Relaxed surfaces of OMg3H4 (P-3m1)

Miller indices refer to the conventional cell with roughly a = 3.0 Å, c = 10.8 Å. A slab's termination, or an adsorbate's site, needn't be the most stable one. Unless it was free, the lattice is the bulk crystal's, which may come from another functional.

A (0001) slab (4 H, 3 Mg and 1 O atoms), relaxed in r2SCAN+rVV10 with the first 2 atoms held:
8
Lattice="2.9891 0 0 -1.4946 2.5887 0 0 0 22.7906" pbc="T T F"
H 0 1.726 11.347
Mg 1.495 0.863 12.271
H 0 1.726 7.142
Mg 0 0 8.068
H 1.495 0.863 8.989
O 0 0 13.489
Mg 0 1.726 14.708
H 1.495 0.863 15.637

A (01-12) slab (20 H, 15 Mg and 5 O atoms), relaxed in r2SCAN+rVV10:
40
Lattice="2.9891 0 0 0 11.9904 0 0 0 26.012" pbc="T T F"
H 0 5.999 7.149
H 0 9.444 7.526
Mg 1.495 10.432 8.102
Mg 1.495 6.026 8.258
O 0 11.941 8.41
Mg 1.495 1.27 8.665
H 0 2.598 8.841
H 1.495 7.551 9.461
H 0 5.5 9.566
H 1.495 10.371 10.103
Mg 0 11.547 10.476
O 1.495 1.091 10.702
Mg 0 7.062 10.673
Mg 0 2.558 10.918
H 1.495 3.757 11.271
H 0 8.672 11.824
H 1.495 6.646 11.855
H 0 11.542 12.424
Mg 1.495 0.763 12.781
O 0 2.236 13.006
Mg 1.495 8.231 13.006
Mg 1.495 3.708 13.231
H 0 4.919 13.588
H 0 7.789 14.188
H 1.495 9.815 14.157
H 1.495 0.714 14.741
Mg 0 1.913 15.094
O 1.495 3.381 15.31
Mg 0 9.4 15.339
Mg 0 4.914 15.535
H 1.495 6.091 15.909
H 0 10.961 16.446
H 1.495 8.911 16.551
H 0 1.873 17.171
Mg 1.495 3.201 17.347
O 0 4.521 17.602
Mg 1.495 10.436 17.753
Mg 1.495 6.029 17.91
H 0 7.017 18.486
H 0 10.463 18.863

A (01-14) slab (24 H, 18 Mg and 6 O atoms), relaxed in r2SCAN+rVV10 with the first 24 atoms held:
48
Lattice="2.9891 0 0 0 14.9728 0 0 0 28.9039" pbc="T T F"
H 0 12.926 11.744
H 1.495 10.998 12.395
Mg 0 6.848 12.785
H 1.495 8.111 12.769
O 1.495 5.371 13.004
Mg 1.495 12.857 13.004
H 1.495 2.63 13.239
Mg 0 3.894 13.223
H 1.495 14.716 13.613
H 0 12.788 14.265
H 0 9.901 14.639
Mg 1.495 8.638 14.655
O 0 7.161 14.874
Mg 0 14.647 14.874
H 0 4.42 15.109
Mg 1.495 5.684 15.093
H 0 1.534 15.483
H 1.495 14.579 16.134
Mg 0 10.428 16.524
H 1.495 11.692 16.509
Mg 1.495 1.465 16.744
O 1.495 8.951 16.744
H 1.495 6.211 16.978
Mg 0 7.474 16.963
H 0 2.693 7.105
Mg 1.495 1.378 7.299
H 0 12.383 7.3
O 0 0.044 7.441
Mg 1.495 13.469 7.571
H 1.495 4.524 9.02
Mg 0 3.249 9.062
O 1.495 1.796 9.306
Mg 0 0.256 9.527
H 1.495 13.995 9.52
H 1.495 10.904 9.919
Mg 1.495 5.053 10.915
H 0 6.333 10.895
Mg 0 11.135 11.01
O 0 3.588 11.143
H 0 0.84 11.395
Mg 1.495 2.095 11.367
H 1.495 3.413 17.312
H 0 1.51 18.025
Mg 0 3.409 18.526
H 0 5.286 19.267
H 1.495 3.276 19.849
Mg 1.495 4.973 20.675
H 0 5.175 21.758

A (01-13) slab (24 H, 18 Mg and 6 O atoms), relaxed in r2SCAN+rVV10 with the first 29 atoms held:
48
Lattice="2.9891 0 0 -1.4946 13.3145 0 0 0 31.4813" pbc="T T F"
O 0 0 11.518
Mg 1.495 1.493 11.508
H 0 2.746 11.671
Mg 0 7.412 12.569
H 0 9.167 13.434
H 0 12.078 13.468
Mg 0 0.017 13.63
O 1.495 1.51 13.621
Mg 0 3.003 13.611
H 1.495 4.256 13.773
H 1.495 7.167 13.808
Mg 1.495 8.922 14.672
H 1.495 10.677 15.536
H 0 0.274 15.571
Mg 1.495 1.527 15.733
O 0 3.02 15.723
Mg 1.495 4.513 15.714
H 0 5.766 15.876
H 0 8.677 15.91
Mg 0 10.432 16.775
H 0 12.187 17.639
H 1.495 1.783 17.674
Mg 0 3.037 17.836
O 1.495 4.53 17.826
Mg 0 6.023 17.816
H 1.495 7.276 17.979
H 1.495 10.187 18.013
Mg 1.495 11.942 18.878
H 0 0.382 19.742
H 1.495 7.779 6.814
Mg 0 8.825 7.242
O 1.495 10.366 7.337
Mg 0 11.706 7.399
H 1.495 13.033 7.402
H 0 9.047 9.248
Mg 1.495 10.256 9.436
O 0 11.817 9.444
Mg 1.495 13.289 9.415
H 1.495 1.245 9.562
H 1.495 7.311 11.429
H 1.495 10.56 11.377
Mg 0 11.811 11.527
H 0 11.75 20.171
Mg 1.495 0.221 20.94
H 1.495 2.09 21.536
H 0 0.125 22.251
Mg 0 1.913 22.955
H 1.495 2.173 24.024
